Relaxed surfaces of TeTl2 (P63/mmc)

Miller indices refer to the conventional cell with roughly a = 4.4 Å, c = 13.3 Å. A slab's termination, or an adsorbate's site, needn't be the most stable one. Unless it was free, the lattice is the bulk crystal's, which may come from another functional.

A (0001) slab (2 Te and 4 Tl atoms), relaxed in r2SCAN:
6
Lattice="4.5907 0 0 -2.2953 3.9756 0 0 0 24.2284" pbc="T T F"
Tl 2.295 1.325 7.186
Te 0 0 9.066
Tl 2.295 1.325 10.922
Tl 0 2.65 13.307
Te 0 0 15.163
Tl 0 2.65 17.042
